Relaxed point defects in LaBi2Cu3O3S3 (Pmmn)

Each is one defect in a periodic cell, named by the atoms that it adds and removes. Nearby atoms may have rearranged, and its site needn't be the most stable one. Unless it was free, the lattice is the bulk crystal's, which may come from another functional.

One interstitial H atom (Bi12Cu18HLa6O18S18, charge +1), loosely relaxed in r2SCAN:
73
Lattice="0 -3.9011 -8.6323 0 -7.8022 8.6323 -11.6714 0 0" pbc="T T T"
S -2.875 -4.926 -5.761
S -10.669 -4.881 -5.682
S -6.814 -4.875 -5.688
Cu -2.894 -2.935 -4.36
Cu -10.698 -6.82 -4.301
Cu -6.802 -6.808 -4.287
Cu -2.923 -6.823 -4.333
Cu -4.862 -4.889 -4.314
Cu -0.973 -4.886 -4.332
Cu -10.698 -2.913 -4.288
Cu -6.8 -2.905 -4.29
Cu -8.751 -4.874 -4.243
S -4.813 -2.946 -2.963
S -8.747 -6.828 -2.881
S -4.829 -6.834 -2.934
S -0.973 -6.837 -2.914
S -8.726 -2.92 -2.915
S -0.985 -2.944 -2.936
La -2.93 -4.866 -1.455
La -2.929 -0.988 -1.463
La -2.923 -8.778 -1.45
Bi -10.659 -8.777 -1.156
Bi -6.871 -8.776 -1.172
Bi -10.723 -5.083 -1.244
Bi -6.901 -4.887 -1.168
Bi -6.904 -0.959 -1.168
Bi -10.72 -0.766 -1.243
H -9.679 -2.929 -0.914
O -10.464 -2.924 -0.314
O -2.922 -10.753 -0.05
O -6.77 -10.718 0.023
O -4.896 -8.781 0.004
O -0.962 -8.779 0.014
O -6.77 -6.836 0.024
O -2.924 -6.808 -0.045
O -4.925 -4.867 -0.003
O -0.903 -4.847 0.004
O -6.822 -2.92 0.023
O -2.955 -2.926 -0.015
O -4.922 -0.986 -0.014
O -0.903 -1.01 -0.002
O -10.754 -10.68 0.058
O -8.754 -8.778 0.069
O -10.753 -6.874 0.058
O -8.776 -4.906 0.067
O -8.777 -0.937 0.059
Bi -4.83 -10.737 1.184
Bi -1.062 -10.713 1.219
Bi -4.831 -6.827 1.187
Bi -1.06 -6.832 1.22
Bi -4.894 -2.922 1.189
Bi -1.205 -2.913 1.28
La -8.748 -10.728 1.504
La -8.748 -6.824 1.501
La -8.742 -2.92 1.536
S -6.819 -8.763 2.945
S -2.9 -8.788 2.891
S -10.675 -4.858 2.949
S -2.871 -4.846 2.893
S -10.683 -8.768 2.958
S -6.822 -4.858 2.951
Cu -4.865 -8.79 4.312
Cu -0.977 -8.79 4.307
Cu -10.697 -6.81 4.325
Cu -6.806 -6.817 4.337
Cu -2.92 -6.848 4.25
Cu -4.863 -4.881 4.315
Cu -0.972 -4.889 4.303
Cu -8.754 -8.753 4.388
Cu -8.755 -4.865 4.388
S -8.746 -6.806 5.745
S -4.819 -6.825 5.674
S -0.983 -6.831 5.705

One interstitial H atom (Bi12Cu18HLa6O18S18, charge -1), loosely relaxed in r2SCAN:
73
Lattice="0 -3.9011 -8.6323 0 -7.8022 8.6323 -11.6714 0 0" pbc="T T T"
S -11.011 -5.178 -6.03
S -6.824 -4.864 -5.695
S -2.949 -4.9 -5.75
H -9.391 -3.526 -4.958
Cu -2.922 -6.845 -4.389
Cu -0.957 -4.892 -4.352
Cu -2.902 -2.947 -4.391
Cu -6.802 -6.811 -4.307
Cu -10.673 -6.748 -4.338
Cu -4.87 -4.894 -4.334
Cu -10.712 -2.868 -4.275
Cu -6.795 -2.912 -4.283
Cu -8.748 -4.826 -4.214
S -0.994 -6.863 -2.964
S -8.78 -6.749 -2.957
S -0.926 -2.977 -2.985
S -4.812 -2.939 -2.951
S -4.849 -6.84 -2.942
S -8.511 -2.706 -2.619
La -2.916 -8.784 -1.483
La -2.911 -4.893 -1.489
La -2.942 -0.974 -1.503
Bi -10.642 -8.79 -1.175
Bi -10.638 -4.897 -1.225
Bi -6.844 -4.864 -1.165
Bi -10.614 -0.987 -1.196
Bi -6.89 -0.994 -1.173
Bi -6.857 -8.81 -1.129
O -2.966 -2.937 -0.164
O -2.923 -10.728 -0.082
O -2.924 -6.844 -0.067
O -0.917 -4.954 -0.119
O -0.969 -0.992 -0.09
O -10.748 -10.731 0.009
O -4.881 -8.781 -0.017
O -0.929 -8.778 -0.03
O -10.706 -6.834 -0.002
O -6.773 -6.841 0.028
O -4.891 -4.905 -0.008
O -10.731 -2.958 -0.049
O -6.73 -2.922 0.041
O -4.859 -0.962 0.024
O -6.781 -10.672 0.105
O -8.771 -8.773 0.07
O -8.737 -4.885 0.058
O -8.754 -0.959 0.099
Bi -1.035 -10.763 1.145
Bi -1.002 -6.815 1.142
Bi -4.812 -10.741 1.195
Bi -4.8 -6.836 1.182
Bi -4.756 -2.912 1.162
Bi -0.985 -2.9 1.156
La -8.797 -10.737 1.534
La -8.752 -6.839 1.481
La -8.756 -2.947 1.461
S -2.909 -8.792 2.906
S -10.682 -8.735 2.946
S -10.692 -4.901 2.919
S -6.835 -4.865 2.943
S -2.93 -4.908 2.895
S -6.835 -8.757 2.96
Cu -2.917 -6.84 4.248
Cu -4.862 -8.789 4.292
Cu -0.974 -8.788 4.291
Cu -10.687 -6.804 4.349
Cu -6.804 -6.814 4.332
Cu -4.862 -4.89 4.298
Cu -0.973 -4.891 4.29
Cu -8.75 -8.739 4.425
Cu -8.759 -4.836 4.361
S -4.842 -6.827 5.694
S -0.984 -6.846 5.688
S -8.748 -6.765 5.754

One interstitial H atom (Bi12Cu18HLa6O18S18, atomic moments summing to 0.8 μB), relaxed in r2SCAN:
73
Lattice="0 -3.9011 -8.6323 0 -7.8022 8.6323 -11.6714 0 0" pbc="T T T"
S -10.951 -5.096 -5.937
S -6.843 -4.872 -5.688
S -2.961 -4.895 -5.75
H -9.329 -3.495 -5.002
Cu -2.92 -6.845 -4.388
Cu -2.914 -2.945 -4.391
Cu -6.77 -6.827 -4.326
Cu -10.659 -6.737 -4.317
Cu -4.868 -4.896 -4.338
Cu -0.975 -4.886 -4.341
Cu -10.653 -2.908 -4.286
Cu -6.751 -2.893 -4.282
Cu -8.708 -4.765 -4.21
S -0.99 -6.852 -2.961
S -8.759 -6.743 -2.971
S -0.933 -2.957 -2.994
S -4.847 -6.843 -2.939
S -4.817 -2.944 -2.938
S -8.642 -2.822 -2.71
La -2.917 -8.78 -1.487
La -2.912 -4.896 -1.48
La -2.93 -0.977 -1.497
Bi -10.654 -8.785 -1.183
Bi -6.852 -8.789 -1.165
Bi -10.648 -4.9 -1.178
Bi -6.846 -4.875 -1.155
Bi -10.636 -0.985 -1.188
Bi -6.855 -0.978 -1.167
O -2.926 -10.731 -0.077
O -2.923 -6.843 -0.063
O -0.93 -4.919 -0.059
O -2.942 -2.933 -0.122
O -0.958 -0.984 -0.064
O -10.744 -10.729 0.002
O -6.772 -10.711 0.034
O -4.896 -8.784 -0.019
O -0.934 -8.784 -0.028
O -10.722 -6.841 0.016
O -6.772 -6.836 0.023
O -4.891 -4.896 -0.008
O -10.741 -2.946 -0.014
O -6.752 -2.926 0.032
O -4.889 -0.972 -0.002
O -8.76 -8.771 0.053
O -8.747 -4.888 0.068
O -8.754 -0.976 0.071
Bi -4.804 -10.733 1.179
Bi -1.035 -10.746 1.155
Bi -4.804 -6.835 1.181
Bi -1.023 -6.821 1.162
Bi -4.776 -2.929 1.168
Bi -1.009 -2.904 1.172
La -8.77 -10.733 1.462
La -8.752 -6.836 1.484
La -8.758 -2.947 1.466
S -2.921 -8.795 2.897
S -10.689 -4.9 2.933
S -6.832 -4.878 2.937
S -2.929 -4.902 2.894
S -10.685 -8.776 2.955
S -6.845 -8.778 2.957
Cu -2.919 -6.841 4.248
Cu -4.862 -8.785 4.294
Cu -0.98 -8.774 4.285
Cu -10.695 -6.815 4.337
Cu -6.807 -6.815 4.333
Cu -4.861 -4.895 4.293
Cu -0.973 -4.886 4.292
Cu -8.739 -8.73 4.434
Cu -8.756 -4.843 4.368
S -8.755 -6.779 5.748
S -4.849 -6.838 5.692
S -0.99 -6.843 5.686
